Relaxed crystal structures

Ba2CdWO6 (C2/m), relaxed in HSE06:
{"group": "C2/m", "cell": {"a": 10.216, "b": 5.895, "c": 5.928, "beta": 125.35}, "sites": [["Ba", "4i", 0.2499, 0, 0.7486], ["Cd", "2a", 0, 0, 0], ["W", "2d", 0, 0.5, 0.5], ["O", "4i", 0.2721, 0, 0.2314], ["O", "8j", 0.0211, 0.2708, 0.2941]]}

Ba2HgWO6 (Fm-3m), relaxed in HSE06:
{"group": "Fm-3m", "cell": {"a": 8.443}, "sites": [["Ba", "8c", 0.25, 0.25, 0.25], ["Hg", "4a", 0, 0, 0], ["W", "4b", 0.5, 0.5, 0.5], ["O", "24e", 0.274, 0, 0]]}

Ra2HgWO6 (Fm-3m), relaxed in HSE06:
{"group": "Fm-3m", "cell": {"a": 8.525}, "sites": [["Ra", "8c", 0.25, 0.25, 0.25], ["Hg", "4a", 0, 0, 0], ["W", "4b", 0.5, 0.5, 0.5], ["O", "24e", 0.2753, 0, 0]]}

Sr2CdWO6 (I4/m), relaxed in HSE06:
{"group": "I4/m", "cell": {"a": 5.726, "c": 8.306}, "sites": [["Sr", "4d", 0, 0.5, 0.25], ["Cd", "2a", 0, 0, 0], ["W", "2b", 0, 0, 0.5], ["O", "4e", 0, 0, 0.2697], ["O", "8h", 0.3363, 0.2095, 0]]}

Ba2HgMoO6 (Fm-3m), relaxed in HSE06:
{"group": "Fm-3m", "cell": {"a": 8.42}, "sites": [["Ba", "8c", 0.25, 0.25, 0.25], ["Hg", "4a", 0, 0, 0], ["Mo", "4b", 0.5, 0.5, 0.5], ["O", "24e", 0.2744, 0, 0]]}

Ba2HgWO6 (I-42m), relaxed in HSE06:
{"group": "I-42m", "cell": {"a": 5.709, "c": 11.561}, "sites": [["Ba", "4d", 0, 0.5, 0.25], ["Hg", "2a", 0, 0, 0], ["W", "2b", 0, 0, 0.5], ["O", "4e", 0, 0, 0.1755], ["O", "8i", 0.1759, 0.1759, 0.4096]]}

Sr2HgWO6 (Fm-3m), relaxed in HSE06:
{"group": "Fm-3m", "cell": {"a": 8.324}, "sites": [["Sr", "8c", 0.25, 0.25, 0.25], ["Hg", "4a", 0, 0, 0], ["W", "4b", 0.5, 0.5, 0.5], ["O", "24e", 0.272, 0, 0]]}
